Relaxed structures from a DFT study of these cases:
- the reaction O-H* + MoO2Cl2 → O-MoOCl2(OH)* at a full inhibitor layer of bis(dimethylamino)dimethylsilane (bound by SiMe2(NMe2)2 + H* → SiC4H12N* + C2H7N; 3.1 per nm²), less one molecule per cell, on amorphous Ta2O5 with 4.7 OH per nm²
- the reaction O-H* + MoO2Cl2 → O-MoO2Cl* + HCl at a full inhibitor layer of bis(dimethylamino)dimethylsilane (bound by SiMe2(NMe2)2 + H* → SiC4H12N* + C2H7N; 3.1 per nm²), less one molecule per cell, on amorphous Ta2O5 with 4.7 OH per nm²
- the reaction O-[C4H12NSi]* + MoO2Cl2 → O-MoO2Cl* + [C4H12NSi]Cl at a full inhibitor layer of bis(dimethylamino)dimethylsilane (bound by SiMe2(NMe2)2 + H* → SiC4H12N* + C2H7N; 3.1 per nm²), less one molecule per cell, on amorphous Ta2O5 with 4.7 OH per nm²
- the reaction O-[C4H12NSi]* + MoO2Cl2 → O-MoOCl2(O[C4H12NSi])* at a full inhibitor layer of bis(dimethylamino)dimethylsilane (bound by SiMe2(NMe2)2 + H* → SiC4H12N* + C2H7N; 3.1 per nm²) on amorphous Ta2O5 with 4.7 OH per nm²
- MoO2Cl2 adsorbed on a full inhibitor layer of bis(dimethylamino)dimethylsilane (bound by SiMe2(NMe2)2 + H* → SiC4H12N* + C2H7N; 3.1 per nm²), less one molecule per cell, on amorphous Ta2O5 with 4.7 OH per nm²
- the reaction O-H* + MoO2Cl2 → O-MoO2Cl* + HCl at a full inhibitor layer of bis(dimethylamino)dimethylsilane (bound by SiMe2(NMe2)2 + H* → SiC4H12N* + C2H7N; 3.1 per nm²) on amorphous Ta2O5 with 4.7 OH per nm²
- MoO2Cl2 adsorbed on a full inhibitor layer of bis(dimethylamino)dimethylsilane (bound by SiMe2(NMe2)2 + H* → SiC4H12N* + C2H7N; 3.1 per nm²) on amorphous Ta2O5 with 4.7 OH per nm²

They can include metastable forms and reference structures, such as a clean host or a free molecule. Learned potentials proposed many of the starting structures, and made any amorphous part.

A slab (C16Cl2H56MoN4O68Si4Ta24), relaxed in r2SCAN+rVV10 with the first 49 atoms held:
175
Lattice="11.1278 0 0 -0.443 11.4116 0 0 0 32.5" pbc="T T F"
H 3.724 9.519 6
H 2.882 7.387 6.176
O 2.842 9.295 6.318
O 2.924 6.495 6.567
H 0.595 9.244 6.573
H 1.854 0.684 7.546
O 0.745 9.534 7.479
H 6.773 5.905 7.679
O 9.882 7.999 7.74
O 7.698 6.181 7.752
O 4.599 10.291 7.785
O 2.536 0.328 8.125
O 4.84 5.154 8.054
Ta 2.679 9.712 8.248
Ta 3.183 6.081 8.387
O 7.596 0.341 8.471
O 9.711 10.951 8.577
H 5.228 4.593 8.747
O 1.61 5.16 8.701
O 10.525 2.332 8.774
O 10.202 5.142 8.752
Ta 9.133 6.652 8.841
O 3.209 7.957 8.753
Ta 5.841 0.005 9.033
O 1.934 2.64 8.963
Ta 10.502 9.309 9.037
O 4.866 1.625 9.154
Ta 9.224 1.087 9.33
Ta 0.371 3.85 9.551
O 7.918 2.576 9.663
O 1.227 9.525 9.707
Ta 3.028 1.444 9.814
O 8.508 8.423 9.819
O 3.427 10.754 9.916
O -0.254 7.551 10.129
O 3.652 5.793 10.381
O 8.093 5.995 10.474
O 5.946 4.169 10.618
O 5.814 10.594 10.649
Ta 7.89 4.029 10.814
O 9.86 3.814 10.904
O 9.649 0.663 11.041
O 5.704 8.032 10.97
O 10.435 9.963 11.014
O 1.763 1.004 11.234
O 3.557 2.826 11.165
O 1.224 3.877 11.188
Ta 7.494 7.897 11.373
O 2.809 8.551 11.393
Ta 4.335 4.613 11.545
Ta 0.82 8.472 11.533
Ta 4.38 9.51 11.636
Ta 0.233 0.019 12.203
O 1.317 6.766 12.413
O 7.751 9.41 12.434
O 3.791 11.223 12.546
O -0.06 2.045 12.562
O 8.001 3.525 12.593
Ta 1.929 2.724 12.716
O 1.021 10.012 12.69
O 10.317 8.08 12.785
O 2.916 4.616 12.918
O 5.384 5.507 12.881
Ta 10.022 3.605 13.011
O 9.979 5.447 12.958
O 7.724 6.836 12.998
O 4.745 8.935 13.354
O 1.611 0.872 13.748
O 9.736 11.097 13.681
O 3.488 2.35 13.806
O 0.798 3.928 13.846
Ta 1.751 5.881 13.96
Ta 3.461 0.363 14.111
Ta 9.655 6.989 14.106
Ta 8.213 10.169 14.148
O 6.726 11.321 14.124
Ta 6.499 5.95 14.33
O 2.958 7.103 14.604
O 9.394 3.217 14.775
O 8.648 8.473 14.929
O 0.167 6.534 14.952
O 2.872 10.078 15.004
O 8.324 5.67 15.144
H 3.218 3.789 15.163
O 6.231 4.319 15.298
O 5.602 7.183 15.276
Ta 4.114 8.626 15.293
O 4.792 0.819 15.482
O 2.803 4.57 15.589
H -0.024 10.12 15.716
Ta 7.952 3.716 15.912
O 5.512 9.766 15.899
Ta 6.502 0.203 15.958
O 7.316 1.991 16.107
H 3.515 5.023 16.061
O 8.179 10.9 16.079
H 11.016 1.522 16.232
C -0.299 9.947 16.762
H 10.676 8.876 16.89
O 3.584 8.18 17.045
H 10.362 6.199 17.105
C 10.547 1.345 17.206
Si 9.393 11.059 17.191
H 0.576 10.241 17.349
H 9.832 2.132 17.417
H 4.748 2.897 17.356
H 1.143 6.728 17.373
H 8.774 6.846 17.504
H 8.639 8.721 17.59
O 8.372 4.135 17.671
H 5.886 7.397 17.737
O 6.574 0.071 17.89
H 2.122 5.365 17.91
C 9.704 6.471 17.93
H 0.199 1.396 17.968
H 7.026 9.312 17.977
H 3.603 0.268 18.218
H 2.383 1.535 18.238
C 1.764 6.356 18.189
C 4.752 3.38 18.339
H 4.057 4.225 18.32
H 6.197 5.772 18.371
C 8.035 9.196 18.358
H 0.304 3.712 18.528
H 5.75 3.787 18.51
H 10.185 7.261 18.501
Si 3.139 7.562 18.505
C 5.835 6.775 18.63
N 8.602 10.523 18.728
Si 9.269 4.935 18.848
C 3.073 0.969 18.871
O 8.322 1.741 19.114
H 1.125 6.237 19.065
N 4.49 6.742 19.147
H 8.009 8.561 19.237
H 1.637 9.411 19.165
C 10.724 3.896 19.337
H 6.523 7.178 19.378
H 10.426 9.631 19.4
H 2.5 0.393 19.598
Mo 7.266 0.507 19.573
C 2.506 8.917 19.607
Si 4.292 2.138 19.653
H 10.393 2.943 19.754
H 3.28 9.66 19.797
C 9.657 10.324 19.759
O 5.732 1.39 20.037
H 10.119 11.28 20.009
H 0.124 4.439 20.126
H 7.176 3.541 20.246
N 8.305 5.308 20.21
H 1.753 2.787 20.491
H 4.685 5.133 20.504
C 4.385 6.187 20.48
Cl 5.985 9.814 20.479
H 9.32 7.126 20.552
H 2.196 8.507 20.573
H 9.205 9.917 20.662
H 3.352 6.235 20.837
C 7.554 4.298 20.93
C 8.687 6.409 21.077
N 3.736 2.69 21.166
H 5.009 6.741 21.195
C 2.349 3.038 21.369
H 6.699 4.764 21.431
H 7.799 6.949 21.431
H 2.221 4.114 21.56
Cl 8.277 0.641 21.732
H 8.153 3.785 21.696
H 9.238 6.061 21.963
H 1.927 2.498 22.227
H 5.585 2.577 22.156
C 4.565 2.917 22.333
H 4.593 3.98 22.611
H 4.171 2.36 23.192

A slab (C16Cl2H56MoN4O68Si4Ta24), relaxed in r2SCAN+rVV10 with the first 49 atoms held:
175
Lattice="11.1278 0 0 -0.443 11.4116 0 0 0 32.5" pbc="T T F"
H 3.724 9.519 6
H 2.882 7.387 6.176
O 2.842 9.295 6.318
O 2.924 6.495 6.567
H 0.595 9.244 6.573
H 1.854 0.684 7.546
O 0.745 9.534 7.479
H 6.773 5.905 7.679
O 9.882 7.999 7.74
O 7.698 6.181 7.752
O 4.599 10.291 7.785
O 2.536 0.328 8.125
O 4.84 5.154 8.054
Ta 2.679 9.712 8.248
Ta 3.183 6.081 8.387
O 7.596 0.341 8.471
O 9.711 10.951 8.577
H 5.228 4.593 8.747
O 1.61 5.16 8.701
O 10.525 2.332 8.774
O 10.202 5.142 8.752
Ta 9.133 6.652 8.841
O 3.209 7.957 8.753
Ta 5.841 0.005 9.033
O 1.934 2.64 8.963
Ta 10.502 9.309 9.037
O 4.866 1.625 9.154
Ta 9.224 1.087 9.33
Ta 0.371 3.85 9.551
O 7.918 2.576 9.663
O 1.227 9.525 9.707
Ta 3.028 1.444 9.814
O 8.508 8.423 9.819
O 3.427 10.754 9.916
O -0.254 7.551 10.129
O 3.652 5.793 10.381
O 8.093 5.995 10.474
O 5.946 4.169 10.618
O 5.814 10.594 10.649
Ta 7.89 4.029 10.814
O 9.86 3.814 10.904
O 9.649 0.663 11.041
O 5.704 8.032 10.97
O 10.435 9.963 11.014
O 1.763 1.004 11.234
O 3.557 2.826 11.165
O 1.224 3.877 11.188
Ta 7.494 7.897 11.373
O 2.809 8.551 11.393
Ta 4.335 4.612 11.545
Ta 0.82 8.472 11.531
Ta 4.381 9.511 11.633
Ta 0.234 0.018 12.203
O 1.309 6.759 12.396
O 7.75 9.41 12.435
O 3.79 11.222 12.545
O -0.059 2.044 12.564
O 8 3.527 12.593
Ta 1.931 2.724 12.719
O 1.019 10.01 12.691
O 10.315 8.079 12.783
O 2.921 4.612 12.928
O 5.389 5.503 12.878
Ta 10.022 3.603 13.01
O 9.984 5.445 12.962
O 7.727 6.835 12.997
O 4.755 8.94 13.35
O 9.734 11.098 13.68
O 1.612 0.87 13.75
O 3.493 2.344 13.803
O 0.799 3.927 13.848
Ta 1.745 5.884 13.948
Ta 3.463 0.363 14.111
Ta 9.656 6.99 14.107
Ta 8.213 10.168 14.149
O 6.723 11.319 14.13
Ta 6.505 5.943 14.327
O 2.963 7.107 14.569
O 9.389 3.209 14.771
O 8.649 8.473 14.931
O 0.172 6.543 14.951
O 2.875 10.074 15.002
O 8.328 5.667 15.141
H 3.193 3.83 15.236
O 6.237 4.311 15.296
O 5.607 7.179 15.267
Ta 4.115 8.619 15.279
O 4.794 0.814 15.489
O 2.759 4.612 15.634
H -0.001 10.149 15.7
Ta 7.954 3.71 15.917
O 5.508 9.76 15.905
Ta 6.502 0.195 15.964
O 7.317 1.985 16.131
H 3.453 5.088 16.111
O 8.184 10.901 16.079
H 10.991 1.555 16.185
C -0.281 9.969 16.744
H 10.693 8.897 16.864
O 3.574 8.141 17.019
H 10.394 6.213 17.083
C 10.556 1.367 17.172
Si 9.409 11.08 17.176
H 0.593 10.257 17.337
H 9.846 2.15 17.416
H 4.871 2.957 17.402
H 1.151 6.755 17.534
H 8.798 6.853 17.469
H 8.688 8.743 17.608
O 8.389 4.156 17.665
H 5.921 7.439 17.709
O 6.574 0.04 17.9
H 0.235 1.413 17.907
C 9.729 6.487 17.903
H 7.072 9.32 18.001
H 3.501 0.49 18.125
H 2.095 5.419 18.189
H 2.334 1.792 18.321
H 4.213 4.315 18.347
C 4.869 3.439 18.386
H 6.281 5.836 18.37
C 1.768 6.444 18.376
C 8.085 9.222 18.376
H 0.318 3.711 18.493
H 10.201 7.283 18.472
Si 3.194 7.621 18.535
H 5.879 3.802 18.582
C 5.889 6.831 18.612
N 8.638 10.559 18.725
Si 9.299 4.956 18.833
C 3.029 1.145 18.865
O 8.276 1.777 19.066
N 4.543 6.755 19.125
H 1.752 9.513 19.203
C 10.748 3.902 19.31
H 1.135 6.432 19.265
H 8.074 8.597 19.262
H 6.56 7.268 19.356
H 10.473 9.694 19.399
H 2.468 0.528 19.567
Mo 7.266 0.522 19.567
C 2.685 9.076 19.569
H 3.46 9.843 19.573
Si 4.322 2.209 19.676
H 10.41 2.951 19.728
C 9.701 10.387 19.752
O 5.709 1.356 20.043
H 10.155 11.35 19.984
H 0.161 4.437 20.095
N 8.357 5.343 20.207
H 7.3 3.534 20.319
H 4.822 5.183 20.505
C 4.46 6.216 20.467
H 9.332 7.192 20.494
Cl 6.09 9.828 20.547
H 1.789 2.865 20.58
H 2.525 8.771 20.607
H 9.257 9.99 20.664
H 3.422 6.205 20.814
C 7.653 4.331 20.971
C 8.725 6.473 21.044
N 3.79 2.756 21.2
H 5.045 6.814 21.18
C 2.409 3.108 21.443
H 7.831 6.998 21.402
H 6.785 4.78 21.465
H 2.29 4.181 21.648
Cl 8.329 0.74 21.7
H 8.28 3.87 21.747
H 9.299 6.156 21.927
H 5.66 2.624 22.149
H 2.011 2.561 22.307
C 4.647 2.972 22.349
H 4.69 4.034 22.63
H 4.268 2.416 23.214

A slab (C12Cl2H45MoN3O68Si3Ta24), relaxed in r2SCAN+rVV10 with the first 49 atoms held:
158
Lattice="11.1278 0 0 -0.443 11.4116 0 0 0 30" pbc="T T F"
H 3.724 9.519 6
H 2.882 7.387 6.176
O 2.842 9.295 6.318
O 2.924 6.495 6.567
H 0.595 9.244 6.573
H 1.854 0.684 7.546
O 0.745 9.534 7.479
H 6.773 5.905 7.679
O 9.882 7.999 7.74
O 7.698 6.181 7.752
O 4.599 10.291 7.785
O 2.536 0.328 8.125
O 4.84 5.154 8.054
Ta 2.679 9.712 8.248
Ta 3.183 6.081 8.387
O 7.596 0.341 8.471
O 9.711 10.951 8.577
H 5.228 4.593 8.747
O 1.61 5.16 8.701
O 10.525 2.332 8.774
O 10.202 5.142 8.752
Ta 9.133 6.652 8.841
O 3.209 7.957 8.753
Ta 5.841 0.005 9.033
O 1.934 2.64 8.963
Ta 10.502 9.309 9.037
O 4.866 1.625 9.154
Ta 9.224 1.087 9.33
Ta 0.371 3.85 9.551
O 7.918 2.576 9.663
O 1.227 9.525 9.707
Ta 3.028 1.444 9.814
O 8.508 8.423 9.819
O 3.427 10.754 9.916
O -0.254 7.551 10.129
O 3.652 5.793 10.381
O 8.093 5.995 10.474
O 5.946 4.169 10.618
O 5.814 10.594 10.649
Ta 7.89 4.029 10.814
O 9.86 3.814 10.904
O 9.649 0.663 11.041
O 5.704 8.032 10.97
O 10.435 9.963 11.014
O 1.763 1.004 11.234
O 3.557 2.826 11.165
O 1.224 3.877 11.188
Ta 7.494 7.897 11.373
O 2.809 8.551 11.393
Ta 4.328 4.612 11.557
Ta 0.8 8.433 11.556
Ta 4.374 9.496 11.605
Ta -0.211 11.41 12.21
O -0.04 2.021 12.546
O 1.297 6.801 12.473
O 7.69 9.404 12.474
O 3.789 11.152 12.549
O 7.998 3.542 12.58
Ta 1.949 2.715 12.719
O 10.236 8.078 12.716
O 1.01 9.996 12.71
O 5.387 5.5 12.888
Ta 10.044 3.595 12.961
O 2.921 4.604 12.977
O 9.996 5.432 13.007
O 7.714 6.818 12.994
O 4.785 8.886 13.343
O 3.566 2.255 13.664
O 9.709 11.089 13.682
O 1.612 0.862 13.791
O 0.773 3.896 13.831
Ta 3.457 0.342 14.096
Ta 1.766 5.865 14.063
Ta 9.656 7.019 14.108
O 7.214 0.03 14.183
Ta 8.179 10.194 14.165
Ta 6.55 5.889 14.316
O 3.047 7.057 14.609
O 9.329 3.099 14.683
O 8.658 8.497 14.94
O 0.159 6.699 14.953
O 2.935 10.025 15.011
O 6.36 4.196 15.201
O 8.384 5.657 15.168
Ta 4.196 8.601 15.207
O 5.685 7.109 15.324
O 4.8 0.814 15.471
Ta 8.057 3.679 15.925
H 1.455 4.148 15.941
O 2.049 4.901 15.852
O 5.554 9.771 15.855
H -0.02 11.165 15.896
Ta 6.487 0.225 16.024
H -0.104 9.412 16.087
O 8.092 10.805 16.177
O 7.38 2.009 16.322
C -0.226 10.363 16.61
O 3.681 8.115 17.044
H 2.524 5.483 17.134
H 4.912 5.732 17.103
H 7.003 8.811 17.248
H 4.269 4.103 17.34
O 9.535 3.725 17.401
H 0.545 10.414 17.383
Si 9.222 10.622 17.372
O 7.515 4.775 17.72
H 8.036 7.457 17.693
H 3.496 1.521 17.786
H 10.206 1.565 17.798
C 4.387 5.082 17.806
O 6.235 0.128 17.935
H 6.801 5.384 17.938
C 7.627 8.415 18.045
N 3.051 5.667 18.074
H 0.751 7.915 18.064
H 2.721 11.28 18.278
C 9.751 0.764 18.388
Si 3.161 7.483 18.414
N 8.679 9.344 18.397
C 3.546 0.83 18.632
O 10.159 6.073 18.627
H 8.753 1.087 18.692
H 4.934 4.982 18.745
H 2.272 3.838 18.773
H 6.152 2.966 18.854
Mo 9.204 4.727 18.857
C 1.472 8.062 18.87
H 6.996 8.228 18.919
C 2.333 4.878 19.099
H 1.533 9.135 19.074
Si 5.32 0.659 19.178
H 1.328 5.274 19.222
H 10.356 0.619 19.285
H 2.88 1.204 19.414
H 9.798 8.047 19.626
C 9.346 9.046 19.641
C 6.033 2.301 19.711
H 5.288 7.141 19.67
H 1.087 7.583 19.772
C 4.337 7.651 19.826
H 10.14 9.767 19.84
H 4.55 8.72 19.944
H 2.866 4.922 20.05
H 7.002 10.555 20.029
H 7.023 2.158 20.157
Cl 10.268 3.454 20.404
Cl 7.662 5.557 20.409
H 5.415 2.81 20.456
H 8.644 9.07 20.485
N 4.982 10.906 20.452
H 3.903 7.283 20.76
C 6.317 10.525 20.878
H 3.029 11.143 21.183
H 6.314 9.499 21.272
C 4.028 10.889 21.541
H 6.711 11.18 21.672
H 3.977 9.887 21.985
H 4.734 0.177 22.351

A slab (C12Cl2H45MoN3O68Si3Ta24), relaxed in r2SCAN+rVV10 with the first 49 atoms held:
158
Lattice="11.1278 0 0 -0.443 11.4116 0 0 0 30" pbc="T T F"
H 3.724 9.519 6
H 2.882 7.387 6.176
O 2.842 9.295 6.318
O 2.924 6.495 6.567
H 0.595 9.244 6.573
H 1.854 0.684 7.546
O 0.745 9.534 7.479
H 6.773 5.905 7.679
O 9.882 7.999 7.74
O 7.698 6.181 7.752
O 4.599 10.291 7.785
O 2.536 0.328 8.125
O 4.84 5.154 8.054
Ta 2.679 9.712 8.248
Ta 3.183 6.081 8.387
O 7.596 0.341 8.471
O 9.711 10.951 8.577
H 5.228 4.593 8.747
O 1.61 5.16 8.701
O 10.525 2.332 8.774
O 10.202 5.142 8.752
Ta 9.133 6.652 8.841
O 3.209 7.957 8.753
Ta 5.841 0.005 9.033
O 1.934 2.64 8.963
Ta 10.502 9.309 9.037
O 4.866 1.625 9.154
Ta 9.224 1.087 9.33
Ta 0.371 3.85 9.551
O 7.918 2.576 9.663
O 1.227 9.525 9.707
Ta 3.028 1.444 9.814
O 8.508 8.423 9.819
O 3.427 10.754 9.916
O -0.254 7.551 10.129
O 3.652 5.793 10.381
O 8.093 5.995 10.474
O 5.946 4.169 10.618
O 5.814 10.594 10.649
Ta 7.89 4.029 10.814
O 9.86 3.814 10.904
O 9.649 0.663 11.041
O 5.704 8.032 10.97
O 10.435 9.963 11.014
O 1.763 1.004 11.234
O 3.557 2.826 11.165
O 1.224 3.877 11.188
Ta 7.494 7.897 11.373
O 2.809 8.551 11.393
Ta 4.334 4.614 11.547
Ta 0.815 8.462 11.535
Ta 4.378 9.509 11.626
Ta 0.229 0.009 12.215
O 1.298 6.748 12.382
O -0.052 2.033 12.548
O 7.746 9.396 12.462
O 3.796 11.217 12.529
O 8.008 3.525 12.591
Ta 1.938 2.718 12.713
O 1.018 10.007 12.695
O 10.31 8.08 12.777
O 2.927 4.61 12.938
O 9.978 5.446 12.946
O 5.381 5.524 12.873
Ta 10.047 3.604 12.982
O 7.715 6.832 12.996
O 4.755 8.947 13.359
O 9.719 11.107 13.692
O 1.621 0.875 13.751
O 3.514 2.336 13.77
O 0.79 3.925 13.819
Ta 1.756 5.885 13.952
Ta 3.476 0.374 14.094
Ta 9.66 6.982 14.102
Ta 8.21 10.159 14.175
O 6.731 11.293 14.179
Ta 6.496 5.95 14.325
O 2.949 7.155 14.513
O 9.426 3.181 14.756
O 0.169 6.537 14.949
O 8.668 8.455 14.942
O 2.873 10.09 14.999
O 8.328 5.665 15.124
O 6.257 4.282 15.247
H 3.165 3.952 15.33
O 5.6 7.182 15.287
Ta 4.101 8.636 15.256
O 4.818 0.823 15.459
O 2.648 4.71 15.644
Ta 7.982 3.693 15.85
Ta 6.489 0.194 16.035
H -0.085 9.525 16.031
O 5.447 9.762 15.97
H 0.021 11.285 15.997
O 7.373 1.963 16.115
O 8.091 10.76 16.184
H 3.112 5.121 16.474
C -0.209 10.426 16.635
O 3.436 8.116 16.989
H 7.181 8.59 17.195
H 0.71 6.265 17.259
H 0.551 10.398 17.422
Si 9.223 10.612 17.388
O 8.359 4.203 17.609
H 5.458 4.699 17.645
H 5.463 6.464 17.609
H 3.411 1.122 17.78
H 10.186 1.573 17.814
O 6.319 0.197 17.947
H 8.149 7.307 17.944
H 0.506 7.899 17.865
N 3.575 5.59 17.954
C 5.036 5.594 18.107
C 0.999 6.944 18.062
C 7.73 8.314 18.093
H 9.132 4.114 18.187
Si 2.835 7.185 18.175
H 2.91 10.855 18.308
C 9.701 0.78 18.392
H 3.42 3.536 18.393
N 8.773 9.278 18.378
H 1.908 4.437 18.517
C 3.565 0.465 18.641
H 8.698 1.11 18.67
C 2.98 4.486 18.711
H 7.013 8.26 18.925
H 5.841 3 18.955
H 0.604 6.555 19.005
Si 5.335 0.57 19.202
H 5.333 5.605 19.164
H 10.289 0.625 19.302
O 10.518 3.925 19.322
H 2.838 0.748 19.405
H 9.888 7.947 19.568
C 9.517 8.979 19.581
H 10.385 9.637 19.684
C 5.82 2.28 19.775
H 3.152 4.581 19.793
C 3.311 7.902 19.823
H 4.354 8.227 19.838
H 7.161 10.512 19.919
H 2.704 8.785 20.04
H 6.826 2.253 20.203
H 5.142 2.661 20.545
H 8.9 9.095 20.484
N 5.165 10.826 20.459
O 1.164 2.278 20.582
H 3.15 7.184 20.632
Mo -0.078 3.378 20.83
C 6.527 10.486 20.807
H 6.571 9.471 21.224
H 3.262 11.055 21.315
C 4.28 10.79 21.604
H 6.956 11.166 21.565
Cl 9.371 2.418 21.974
Cl 0.719 5.134 21.987
H 4.249 9.78 22.033
H 5.04 0.067 22.404

A slab (C12Cl2H45MoN3O68Si3Ta24), relaxed in r2SCAN+rVV10 with the first 49 atoms held:
158
Lattice="11.1278 0 0 -0.443 11.4116 0 0 0 30" pbc="T T F"
H 3.724 9.519 6
H 2.882 7.387 6.176
O 2.842 9.295 6.318
O 2.924 6.495 6.567
H 0.595 9.244 6.573
H 1.854 0.684 7.546
O 0.745 9.534 7.479
H 6.773 5.905 7.679
O 9.882 7.999 7.74
O 7.698 6.181 7.752
O 4.599 10.291 7.785
O 2.536 0.328 8.125
O 4.84 5.154 8.054
Ta 2.679 9.712 8.248
Ta 3.183 6.081 8.387
O 7.596 0.341 8.471
O 9.711 10.951 8.577
H 5.228 4.593 8.747
O 1.61 5.16 8.701
O 10.525 2.332 8.774
O 10.202 5.142 8.752
Ta 9.133 6.652 8.841
O 3.209 7.957 8.753
Ta 5.841 0.005 9.033
O 1.934 2.64 8.963
Ta 10.502 9.309 9.037
O 4.866 1.625 9.154
Ta 9.224 1.087 9.33
Ta 0.371 3.85 9.551
O 7.918 2.576 9.663
O 1.227 9.525 9.707
Ta 3.028 1.444 9.814
O 8.508 8.423 9.819
O 3.427 10.754 9.916
O -0.254 7.551 10.129
O 3.652 5.793 10.381
O 8.093 5.995 10.474
O 5.946 4.169 10.618
O 5.814 10.594 10.649
Ta 7.89 4.029 10.814
O 9.86 3.814 10.904
O 9.649 0.663 11.041
O 5.704 8.032 10.97
O 10.435 9.963 11.014
O 1.763 1.004 11.234
O 3.557 2.826 11.165
O 1.224 3.877 11.188
Ta 7.494 7.897 11.373
O 2.809 8.551 11.393
Ta 4.335 4.616 11.547
Ta 0.816 8.461 11.535
Ta 4.379 9.509 11.624
Ta 0.229 0.008 12.216
O 1.296 6.745 12.382
O -0.049 2.031 12.548
O 7.739 9.391 12.469
O 3.798 11.215 12.53
O 8.004 3.523 12.589
Ta 1.94 2.716 12.712
O 1.016 10.004 12.696
O 10.31 8.077 12.779
O 2.929 4.609 12.938
O 5.38 5.544 12.86
Ta 10.045 3.598 12.984
O 9.968 5.441 12.962
O 7.721 6.828 12.999
O 4.758 8.942 13.355
O 1.623 0.873 13.749
O 9.715 11.104 13.691
O 3.517 2.334 13.769
O 0.792 3.924 13.819
Ta 1.751 5.881 13.952
Ta 3.478 0.373 14.094
Ta 9.658 6.985 14.106
Ta 8.204 10.166 14.182
O 6.734 11.312 14.186
Ta 6.499 5.948 14.317
O 2.946 7.154 14.509
O 9.418 3.162 14.742
O 8.667 8.457 14.944
O 0.169 6.539 14.951
O 2.875 10.085 14.992
O 6.253 4.248 15.182
O 8.318 5.664 15.155
Ta 4.096 8.627 15.248
H 3.167 3.947 15.33
O 5.591 7.164 15.286
O 4.82 0.816 15.461
O 2.661 4.714 15.644
Ta 7.958 3.666 15.828
H -0.1 9.575 16.007
O 5.461 9.744 15.954
H 0.021 11.334 16.008
Ta 6.482 0.171 16.052
O 7.363 1.959 16.176
O 8.081 10.758 16.189
H 3.144 5.126 16.458
C -0.216 10.465 16.629
O 3.441 8.123 16.985
H 7.204 8.588 17.228
H 0.751 6.153 17.297
H 0.548 10.413 17.413
Si 9.223 10.646 17.398
O 8.387 4.167 17.604
H 5.541 4.763 17.643
H 5.503 6.531 17.615
H 0.525 7.837 17.75
H 3.398 1.123 17.823
H 10.083 1.638 17.776
H 8.58 5.071 17.879
N 3.637 5.606 17.949
H 8.268 7.333 17.886
O 6.273 0.168 17.952
C 1.023 6.907 18.036
C 5.096 5.647 18.106
C 7.797 8.309 18.097
Si 2.855 7.178 18.169
C 9.659 0.823 18.369
H 3.526 3.548 18.366
N 8.787 9.316 18.399
H 1.999 4.415 18.535
H 2.829 10.899 18.461
C 3.544 0.515 18.72
H 8.647 1.109 18.663
C 3.072 4.484 18.704
H 5.867 2.989 18.927
H 7.116 8.165 18.949
H 0.625 6.606 19.007
Si 5.333 0.575 19.233
H 5.389 5.657 19.164
H 10.266 0.732 19.275
O 10.972 3.745 19.286
H 2.851 0.88 19.481
H 9.984 8.019 19.553
C 9.552 9.027 19.592
H 10.375 9.736 19.714
C 5.872 2.283 19.758
H 3.262 4.572 19.784
C 3.299 7.913 19.817
H 4.313 8.32 19.82
H 7.163 10.511 19.937
O 9.08 5.52 20.048
H 6.896 2.242 20.136
H 2.625 8.739 20.059
H 8.929 9.077 20.497
N 5.164 10.828 20.482
H 5.24 2.688 20.554
Mo 10.204 4.404 20.619
H 3.21 7.174 20.62
C 6.529 10.484 20.825
H 6.57 9.468 21.237
H 3.252 10.999 21.331
C 4.277 10.766 21.624
H 6.96 11.16 21.585
Cl 9.198 2.779 21.803
Cl 0.609 5.477 21.874
H 4.275 9.756 22.051
H 5.013 0.05 22.428
